Relaxed structures: P-3m1 Sc2C(0001) on F-43m BAs(111)B

4 cells of Sc2C(0001) on 4 of BAs(111)B, with [2-1-10] along [10-1]; the film is strained by +1.8% and +1.8% in the plane and +0.5% along its normal. The learned potential PET-MAD placed the film on the substrate, for up to three pairs of terminations. DFT then relaxed up to 6 Å on each side of the interface, with the rest of the substrate held and the rest of the film rigid, and the same atoms of each slab alone.

The interface (32 As, 32 B, 12 C and 24 Sc atoms), relaxed in r2SCAN+rVV10:
100
Lattice="6.7606 0 0 -3.3803 5.8548 0 0 0 50.4" pbc="T T F"
B 1.694 1.057 7.614
B 0.07 3.866 7.613
B 3.316 3.871 7.615
As -0.113 1.885 7.756
As 3.495 1.893 7.754
As -1.687 4.883 7.815
As 1.692 5.016 7.755
B -0.004 1.949 9.904
B 3.39 1.949 9.905
B 1.693 4.89 9.903
B -1.687 4.881 9.961
As -0.001 0.005 10.61
As 3.387 0.005 10.61
As -1.688 2.926 10.61
As 1.693 2.931 10.596
B 0 0 12.667
B 3.38 0 12.667
B -1.69 2.927 12.667
B 1.69 2.927 12.667
As 1.69 0.976 13.357
As 5.07 0.976 13.357
As 0 3.903 13.357
As 3.38 3.903 13.357
B 1.69 0.976 15.427
B 5.07 0.976 15.427
B 0 3.903 15.427
B 3.38 3.903 15.427
As 0 1.952 16.117
As 3.38 1.952 16.117
As -1.69 4.879 16.117
As 1.69 4.879 16.117
B 0 1.952 18.187
B 3.38 1.952 18.187
B -1.69 4.879 18.187
B 1.69 4.879 18.187
As 0 0 18.877
As 3.38 0 18.877
As -1.69 2.927 18.877
As 1.69 2.927 18.877
B 0 0 20.947
B 3.38 0 20.947
B -1.69 2.927 20.947
B 1.69 2.927 20.947
As 1.69 0.976 21.637
As 5.07 0.976 21.637
As 0 3.903 21.637
As 3.38 3.903 21.637
B 1.689 0.974 23.703
B 5.069 0.976 23.708
B -0.003 3.904 23.703
B 3.381 3.904 23.703
As 0.003 1.954 24.387
As 3.374 1.954 24.387
As -1.691 4.879 24.4
As 1.689 4.874 24.386
B -0.011 1.946 26.44
B 3.387 1.946 26.44
B 1.688 4.889 26.439
B -1.691 4.879 26.468
As 3.39 0.006 27.19
As 6.747 0.005 27.19
As 1.687 2.928 27.158
As 5.068 2.915 27.188
B 1.682 2.924 29.143
Sc -0.19 1.846 29.418
Sc 3.56 1.848 29.42
Sc -1.692 4.882 29.445
Sc 1.687 5.09 29.423
C 1.688 2.931 30.667
C -1.694 2.958 30.74
C -3.358 5.841 30.742
C -0.027 5.843 30.741
Sc 1.687 0.98 31.83
Sc -0.003 3.905 31.831
Sc 3.376 3.905 31.832
Sc 5.067 0.979 31.904
Sc -0.023 1.972 35.104
Sc 3.357 1.972 35.104
Sc -1.713 4.899 35.104
Sc 1.667 4.899 35.104
C 3.357 0.02 36.327
C 6.737 0.02 36.327
C 1.667 2.947 36.327
C 5.047 2.947 36.327
Sc 1.667 0.996 37.546
Sc 5.047 0.996 37.546
Sc -0.023 3.923 37.546
Sc 3.357 3.923 37.546
Sc -0.013 1.963 40.541
Sc 3.367 1.963 40.541
Sc -1.703 4.89 40.541
Sc 1.677 4.89 40.541
C 3.365 0.012 41.804
C 6.745 0.012 41.804
C 1.675 2.939 41.804
C 5.055 2.939 41.804
Sc 1.676 0.986 42.936
Sc 5.057 0.986 42.936
Sc -0.014 3.914 42.936
Sc 3.367 3.914 42.936

The strained slab of P-3m1 Sc2C(0001) alone (12 C and 24 Sc atoms), relaxed in r2SCAN+rVV10:
36
Lattice="6.7606 0 0 -3.3803 5.8548 0 0 0 26.88" pbc="T T F"
Sc -0.009 1.943 6.759
Sc 3.371 1.943 6.759
Sc -1.699 4.87 6.759
Sc 1.681 4.87 6.759
C 1.683 2.917 7.809
C 5.063 2.917 7.808
C -0.007 5.845 7.808
C 3.373 5.845 7.808
Sc 1.682 0.967 9.139
Sc 5.062 0.967 9.139
Sc -0.008 3.894 9.139
Sc 3.372 3.894 9.139
Sc -0.017 1.961 12.233
Sc 3.364 1.961 12.233
Sc -1.707 4.888 12.233
Sc 1.673 4.888 12.233
C 3.364 0.009 13.456
C 6.744 0.009 13.456
C 1.673 2.936 13.456
C 5.054 2.936 13.456
Sc 1.673 0.985 14.675
Sc 5.054 0.985 14.675
Sc -0.017 3.912 14.675
Sc 3.364 3.912 14.675
Sc -0.006 1.952 17.671
Sc 3.374 1.952 17.671
Sc -1.696 4.879 17.671
Sc 1.684 4.879 17.671
C 3.372 0.001 18.933
C 6.752 0.001 18.933
C 1.681 2.928 18.933
C 5.062 2.928 18.933
Sc 1.683 0.976 20.065
Sc 5.063 0.976 20.065
Sc -0.007 3.903 20.065
Sc 3.373 3.903 20.065

The interface (32 As, 32 B, 12 C and 24 Sc atoms), relaxed in r2SCAN+rVV10:
100
Lattice="6.7606 0 0 -3.3803 5.8548 0 0 0 50.4" pbc="T T F"
As -1.663 2.957 6.616
B -0.207 2.083 8.115
B 3.592 2.073 8.104
B -1.673 4.651 8.168
B 1.708 4.896 8.399
As 0.042 0.033 8.628
As 3.377 0.029 8.627
As 1.701 2.927 8.628
As 5.051 2.939 9.261
B 0.003 0.014 10.832
B 3.379 0.015 10.831
B 1.688 2.916 10.849
B 5.073 2.915 11.18
As 1.693 0.97 11.55
As 5.07 0.942 11.611
As 0.022 3.932 11.608
As 3.355 3.919 11.603
B 1.69 0.976 13.665
B 5.07 0.976 13.665
B 0 3.903 13.665
B 3.38 3.903 13.665
As 0 1.952 14.355
As 3.38 1.952 14.355
As -1.69 4.879 14.355
As 1.69 4.879 14.355
B 0 1.952 16.425
B 3.38 1.952 16.425
B -1.69 4.879 16.425
B 1.69 4.879 16.425
As 0 0 17.115
As 3.38 0 17.115
As -1.69 2.927 17.115
As 1.69 2.927 17.115
B 0 0 19.185
B 3.38 0 19.185
B -1.69 2.927 19.185
B 1.69 2.927 19.185
As 1.69 0.976 19.875
As 5.07 0.976 19.875
As 0 3.903 19.875
As 3.38 3.903 19.875
B 1.69 0.976 21.945
B 5.07 0.976 21.945
B 0 3.903 21.945
B 3.38 3.903 21.945
As 0 1.952 22.635
As 3.38 1.952 22.635
As -1.69 4.879 22.635
As 1.69 4.879 22.635
B 3.384 1.949 24.595
B 0.005 1.945 24.753
B -1.688 4.877 24.751
B 1.698 4.877 24.753
As 3.386 0.049 25.4
As 1.741 2.897 25.403
As 5.03 2.897 25.4
As -3.374 5.851 25.426
B 3.39 0.865 27.309
B 2.454 2.485 27.312
B 4.325 2.484 27.309
B -3.371 5.848 27.467
As 1.634 0.927 28.401
As 5.149 0.928 28.4
As 3.392 3.973 28.401
Sc 3.405 0.038 30.564
Sc 1.76 2.883 30.565
Sc 5.047 2.882 30.564
Sc -3.357 5.837 30.636
C 0.022 3.887 31.582
C 1.71 0.955 31.816
C 5.099 0.956 31.816
C 3.405 3.891 31.816
Sc 0.023 1.94 32.992
Sc 3.405 1.933 33.017
Sc -1.66 4.858 32.995
Sc 1.708 4.86 32.992
Sc 1.711 0.959 36.014
Sc 5.091 0.959 36.014
Sc 0.021 3.886 36.014
Sc 3.401 3.886 36.014
C 0.021 1.935 37.237
C 3.401 1.935 37.237
C -1.669 4.862 37.237
C 1.711 4.862 37.237
Sc -1.67 2.91 38.456
Sc 1.711 2.91 38.456
Sc -3.36 5.838 38.456
Sc 0.021 5.838 38.456
Sc 1.721 0.95 41.452
Sc 5.101 0.95 41.452
Sc 0.031 3.878 41.452
Sc 3.411 3.878 41.452
C 0.029 1.927 42.714
C 3.409 1.927 42.714
C -1.662 4.854 42.714
C 1.719 4.854 42.714
Sc -1.66 2.901 43.846
Sc 1.72 2.901 43.846
Sc -3.35 5.829 43.846
Sc 0.03 5.829 43.846
